Relaxed crystal structures

CsLaCdSe3 (Cmcm), relaxed in r2SCAN+rVV10:
{"group": "Cmcm", "cell": {"a": 4.431, "b": 15.682, "c": 11.536}, "sites": [["Cs", "4c", 0, 0.2575, 0.25], ["La", "4a", 0, 0, 0], ["Cd", "4c", 0, 0.5405, 0.25], ["Se", "4c", 0, 0.9397, 0.25], ["Se", "8f", 0, 0.3751, 0.5551]]}

CdAl2Se4 (I-4), relaxed in r2SCAN+rVV10:
{"group": "I-4", "cell": {"a": 5.775, "c": 10.715}, "sites": [["Cd", "2a", 0, 0, 0], ["Al", "2b", 0, 0, 0.5], ["Al", "2c", 0, 0.5, 0.25], ["Se", "8g", 0.272, 0.2657, 0.1377]]}

Li2CdSe2 (P-4m2), relaxed in r2SCAN+rVV10:
{"group": "P-4m2", "cell": {"a": 4.205, "c": 6.19}, "sites": [["Cd", "1a", 0, 0, 0], ["Li", "1c", 0.5, 0.5, 0.5], ["Li", "1d", 0, 0, 0.5], ["Se", "2g", 0, 0.5, 0.2666]]}

CdAlBSe4 (I-4), relaxed in r2SCAN+rVV10:
{"group": "I-4", "cell": {"a": 5.581, "c": 9.984}, "sites": [["Cd", "2a", 0, 0, 0], ["B", "2b", 0, 0, 0.5], ["Al", "2c", 0, 0.5, 0.25], ["Se", "8g", 0.3045, 0.2835, 0.1294]]}

CdAlBSe4 (I-4), relaxed in r2SCAN+rVV10:
{"group": "I-4", "cell": {"a": 5.834, "c": 9.652}, "sites": [["Cd", "2a", 0, 0, 0], ["Al", "2b", 0, 0, 0.5], ["B", "2c", 0, 0.5, 0.25], ["Se", "8g", 0.2373, 0.2972, 0.1469]]}

CdBeSiSe4 (I-4), relaxed in r2SCAN+rVV10:
{"group": "I-4", "cell": {"a": 5.771, "c": 9.843}, "sites": [["Cd", "2a", 0, 0, 0], ["Be", "2b", 0, 0, 0.5], ["Si", "2c", 0, 0.5, 0.25], ["Se", "8g", 0.271, 0.2878, 0.1356]]}

CdBeSiSe4 (I-4), relaxed in r2SCAN+rVV10:
{"group": "I-4", "cell": {"a": 5.251, "c": 11.787}, "sites": [["Cd", "2a", 0, 0, 0], ["Be", "2c", 0, 0.5, 0.25], ["Si", "2d", 0, 0.5, 0.75], ["Se", "8g", 0.2758, 0.2772, 0.1369]]}

MgCdSiSe4 (I-4), relaxed in r2SCAN+rVV10:
{"group": "I-4", "cell": {"a": 5.626, "c": 11.284}, "sites": [["Cd", "2a", 0, 0, 0], ["Mg", "2c", 0, 0.5, 0.25], ["Si", "2d", 0, 0.5, 0.75], ["Se", "8g", 0.3037, 0.2542, 0.1257]]}

CdBeSi2Se6 (C222), relaxed in r2SCAN+rVV10:
{"group": "C222", "cell": {"a": 14.407, "b": 5.771, "c": 5.674}, "sites": [["Cd", "2a", 0, 0, 0], ["Be", "2c", 0.5, 0, 0.5], ["Si", "4e", 0.6685, 0, 0], ["Se", "8l", 0.0953, 0.2786, 0.2803], ["Se", "4k", 0.25, 0.25, 0.7654]]}

CdAl2Se4 (I-42m), relaxed in r2SCAN+rVV10:
{"group": "I-42m", "cell": {"a": 5.471, "c": 11.825}, "sites": [["Cd", "2a", 0, 0, 0], ["Al", "4d", 0, 0.5, 0.25], ["Se", "8i", 0.2763, 0.2763, 0.1294]]}

CdBe2SiSe5 (P1), relaxed in r2SCAN:
{"group": "P1", "cell": {"a": 6.679, "b": 6.527, "c": 5.437, "alpha": 65.52, "beta": 66.46, "gamma": 79.08}, "sites": [["Cd", "1a", 0.2, 0.6, 0.6], ["Be", "1a", 0.4157, 0.1794, 0.2069], ["Be", "1a", 0.6102, 0.8051, 0.838], ["Si", "1a", 0.8073, 0.3791, 0.4145], ["Se", "1a", 0.5393, 0.489, 0.7859], ["Se", "1a", 0.3221, 0.929, 0.109], ["Se", "1a", 0.1047, 0.2491, 0.5498], ["Se", "1a", 0.882, 0.7031, 1.0142], ["Se", "1a", 0.6981, 0.0834, 0.3822]]}

CdBeAl2Se5 (P1), relaxed in r2SCAN+rVV10:
{"group": "P1", "cell": {"a": 6.855, "b": 6.662, "c": 5.564, "alpha": 65.15, "beta": 66.45, "gamma": 78.28}, "sites": [["Cd", "1a", 0.2, 0.6, 0.6], ["Al", "1a", 0.425, 0.1738, 0.2101], ["Be", "1a", 0.6178, 0.7972, 0.8292], ["Al", "1a", 0.8166, 0.382, 0.3973], ["Se", "1a", 0.5399, 0.4979, 0.7712], ["Se", "1a", 0.3245, 0.9137, 0.1003], ["Se", "1a", 0.111, 0.2516, 0.5587], ["Se", "1a", 0.8845, 0.7075, 0.9861], ["Se", "1a", 0.7169, 0.0644, 0.3826]]}

CdAl2SiSe6 (C2), relaxed in r2SCAN+rVV10:
{"group": "C2", "cell": {"a": 5.834, "b": 15.065, "c": 5.765, "beta": 90.2}, "sites": [["Cd", "2a", 0, 0, 0], ["Al", "2b", 0, 0.4958, 0.5], ["Al", "2a", 0, 0.6702, 0], ["Si", "2a", 0, 0.3231, 0], ["Se", "4c", 0.2618, 0.0936, 0.2811], ["Se", "4c", 0.267, 0.8986, 0.736], ["Se", "4c", 0.2382, 0.2503, 0.7609]]}

MgCdSi2Se6 (C222), relaxed in r2SCAN:
{"group": "C222", "cell": {"a": 14.994, "b": 5.755, "c": 6.193}, "sites": [["Mg", "2a", 0, 0, 0], ["Cd", "2c", 0.5, 0, 0.5], ["Si", "4e", 0.6739, 0, 0], ["Se", "8l", 0.1036, 0.2579, 0.2385], ["Se", "4k", 0.25, 0.25, 0.7749]]}

CdBeSiSe4 (I-4), relaxed in r2SCAN:
{"group": "I-4", "cell": {"a": 5.675, "c": 10.236}, "sites": [["Cd", "2a", 0, 0, 0], ["Si", "2b", 0, 0, 0.5], ["Be", "2c", 0, 0.5, 0.25], ["Se", "8g", 0.2701, 0.2858, 0.1404]]}
